Relaxed surfaces of AgZnGaS3 (C2221)

Miller indices refer to the conventional cell with roughly a = 5.6 Å, b = 15.8 Å, c = 5.6 Å. A slab's termination, or an adsorbate's site, needn't be the most stable one. Unless it was free, the lattice is the bulk crystal's, which may come from another functional.

A (130) slab (6 Ag, 6 Ga, 18 S and 6 Zn atoms), relaxed in r2SCAN:
36
Lattice="5.5117 0 0 0 11.6804 0 0 0 24.348" pbc="T T F"
S 0.202 1.252 6.724
S 5.402 8.552 7.288
S 0.03 4.847 7.467
Ag 0.955 10.783 7.579
Ga 1.057 2.896 7.818
Zn 1.098 6.803 8.028
Ag 4.455 0.909 8.886
Ga 4.212 8.716 9.181
S 2.713 2.853 9.332
Zn 4.119 4.735 9.32
S 2.964 6.755 9.308
S 2.851 10.557 9.284
S 0.046 8.726 11.059
Ga 1.465 10.524 11.118
S 0.168 0.74 11.187
Zn 1.461 2.693 11.345
S 5.424 4.481 11.284
Ag 1.323 6.565 11.253
Zn 4.217 0.603 13.003
Ag 4.079 8.412 13.095
S 2.668 10.496 13.064
S 2.924 2.556 13.161
Ga 4.221 4.453 13.23
S 2.802 6.251 13.289
S 5.469 0.443 15.016
S 0.208 8.222 15.04
Zn 1.363 10.241 15.028
S 0.095 4.419 15.064
Ga 1.457 6.26 15.167
Ag 1.699 2.387 15.462
Zn 3.854 8.173 16.32
Ga 3.813 0.4 16.53
Ag 3.711 4.194 16.769
S 2.785 10.13 16.881
S 2.646 6.424 17.06
S 2.958 2.044 17.624

A (130) slab (6 Ag, 6 Ga, 18 S and 6 Zn atoms), relaxed in r2SCAN:
36
Lattice="5.5117 0 0 0 11.6804 0 0 0 24.328" pbc="T T F"
S 3.181 10.855 6.922
S 2.499 7.135 7.156
S 2.7 2.86 7.382
Ag 3.772 5.147 7.725
Zn 3.79 8.821 7.808
Ga 3.869 1.026 7.865
Ag 1.595 10.662 8.86
S 0.143 1.073 9.197
Zn 1.495 6.861 9.178
Ga 1.4 3.019 9.252
S 0.147 4.899 9.349
S 5.482 8.721 9.352
S 2.933 6.761 11.109
Ag 4.134 0.892 11.241
S 2.673 2.954 11.162
Zn 4.18 4.781 11.19
S 2.764 10.454 11.211
Ga 4.205 8.666 11.253
Zn 1.424 2.708 13.138
Ag 1.378 6.597 13.087
S 0.009 8.715 13.117
Ga 1.449 10.502 13.075
S 0.178 0.727 13.219
S 5.429 4.534 13.166
S 2.903 2.589 14.979
S 2.726 10.447 14.976
Zn 4.251 0.628 15.15
Ga 4.156 4.469 15.076
S 2.899 6.415 15.131
Ag 4.351 8.507 15.468
Ga 1.113 6.463 16.463
Zn 1.034 10.348 16.52
Ag 1.016 2.341 16.603
S 5.456 4.628 16.946
S 5.255 0.353 17.172
S 0.425 8.314 17.406

A (101) slab (12 Ag, 12 Ga, 36 S and 12 Zn atoms), relaxed in r2SCAN:
72
Lattice="7.9387 0 0 0 15.8723 0 0 0 24.6466" pbc="T T F"
S 3.232 8.001 6.752
S 6.965 2.983 6.871
S 2.875 13.111 7.289
S 7.192 13.203 7.357
S 3.058 2.756 7.499
S 6.903 7.747 7.453
Zn 0.915 3.68 7.841
Ga 4.954 8.811 7.775
Ag 1.211 8.902 7.773
Ag 5.01 14.21 7.8
Zn 5.141 3.768 7.902
Ga 1.111 14.224 7.936
Ag 6.885 1.723 9.028
Ag 3.038 6.86 8.985
S 4.99 10.626 9.101
S 1.059 0.204 9.193
Ga 3.012 1.432 9.347
Zn 3.015 11.911 9.265
Zn 6.986 11.899 9.255
S 0.969 5.324 9.448
Ga 7.021 6.603 9.413
S 4.895 0.156 9.511
S 1.033 10.652 9.546
S 5.086 5.366 9.556
S 2.919 2.749 11.233
S 6.737 13.205 11.223
Ag 0.943 14.55 11.236
S 7.025 7.967 11.265
Ag 4.882 9.319 11.29
S 3.102 13.221 11.259
Ga 4.927 14.613 11.331
S 6.935 2.753 11.439
Zn 0.973 4.055 11.435
S 2.777 7.923 11.398
Ga 0.943 9.297 11.393
Zn 4.915 3.998 11.454
S 0.861 10.69 13.207
Zn 2.881 11.934 13.193
Zn 6.823 11.991 13.212
S 5.019 15.86 13.248
Ga 6.854 1.361 13.254
Ga 2.869 6.677 13.315
S 0.771 0.031 13.382
Ag 2.914 1.383 13.357
S 1.059 5.269 13.424
S 4.694 5.284 13.388
Ag 6.853 6.613 13.41
S 4.877 10.685 13.414
S 6.763 2.716 15.101
S 2.901 8.092 15.136
S 2.71 13.303 15.09
S 6.827 13.26 15.199
Ga 0.775 14.539 15.234
Ga 4.784 9.368 15.3
Zn 0.81 3.963 15.392
Zn 4.781 3.975 15.381
S 2.806 2.69 15.546
S 6.737 8.14 15.454
Ag 0.911 9.659 15.618
Ag 4.758 14.796 15.661
Ga 6.685 6.288 16.711
Zn 2.655 11.704 16.745
Ag 2.786 6.274 16.847
Zn 6.881 11.616 16.806
Ga 2.842 0.875 16.871
Ag 6.585 0.966 16.873
S 4.738 10.692 17.147
S 0.893 15.683 17.193
S 0.604 5.267 17.29
S 4.921 5.175 17.357
S 0.831 10.92 17.775
S 4.564 0.065 17.894

A (021) slab (6 Ag, 6 Ga, 18 S and 6 Zn atoms), relaxed in r2SCAN with the first 12 atoms held:
36
Lattice="5.7135 0 0 -2.8567 9.6624 0 0 0 27.491" pbc="T T F"
Ag 2.857 4.594 11.727
S 1.25 6.518 12.068
Ag 2.857 8.443 12.409
S 4.191 0.732 12.899
Zn 0 2.505 13.178
S 4.38 4.371 13.727
Ga 0 6.214 13.957
S -1.25 8.09 14.331
Ga 2.857 0.305 14.706
S 1.523 2.147 14.936
Zn 2.857 4.014 15.485
S 1.334 5.786 15.764
S 0.872 3.306 7.264
Ag 2.732 2.021 7.838
Ag 2.476 4.948 8.248
S 1.349 7.214 8.339
S 4.402 1.201 9.277
Ga 0.057 3.088 9.328
Zn 2.57 8.807 9.267
S -1.266 4.929 9.762
Ga 0.044 6.769 10.107
S -1.243 8.667 10.446
Zn 2.83 0.949 11.01
S 1.299 2.672 11.238
Ag 2.853 7.787 16.305
S 4.084 0.044 16.601
Ag 0.217 1.75 17.095
S 4.235 3.754 17.367
Zn -0.016 5.604 17.706
S -1.237 7.481 18.227
Ga 0.118 9.365 18.624
Ga 2.523 3.409 18.741
S 1.586 1.477 19.192
Zn 2.519 7.22 19.363
S 1.433 5.175 19.521
S 1.558 8.998 20.233

A (100) slab (8 Ag, 8 Ga, 24 S and 8 Zn atoms), relaxed in r2SCAN:
48
Lattice="5.5117 0 0 0 15.8723 0 0 0 28.6837" pbc="T T F"
Ag 4.152 1.43 8.177
S 5.382 13.178 8.676
S 2.533 15.676 8.681
S 0.329 2.945 8.762
Ga 4.168 14.555 9.903
Ga 1.387 1.312 9.979
Zn 1.143 12.575 10.353
Zn 4.489 3.571 10.505
Ag 4.086 9.32 10.91
S 5.428 0.092 11.265
S 2.606 2.677 11.429
S 5.481 5.34 11.539
S 2.999 13.238 11.455
S 2.524 7.697 11.567
S 0.276 10.766 11.619
Ag 1.324 14.566 12.779
Zn 1.383 4.081 12.913
Ga 4.104 6.56 12.86
Ga 1.41 9.199 12.908
Ag 4.078 1.351 13.024
Zn 4.148 11.868 12.976
S 5.412 7.984 14.123
S 2.913 5.215 14.27
S 2.659 10.583 14.253
S 0.157 2.721 14.413
S 5.415 13.226 14.431
S 2.656 15.825 14.561
Ag 1.322 6.585 15.66
Zn 1.392 11.941 15.708
Ga 1.348 1.376 15.824
Zn 4.139 3.856 15.771
Ga 4.166 14.609 15.776
Ag 4.079 9.242 15.905
S 5.28 0.239 17.117
S 2.725 2.597 17.144
S 3.032 13.043 17.065
S 0.243 10.571 17.229
S 5.362 5.26 17.254
S 2.672 7.844 17.418
Ag 1.33 14.488 17.774
Zn 1.734 4.365 18.179
Zn 3.899 11.233 18.331
Ga 4.143 6.624 18.704
Ga 1.412 9.253 18.78
S 3.085 4.991 19.922
S 5.289 8.132 20.003
S 2.626 10.631 20.008
Ag 1.396 6.506 20.507
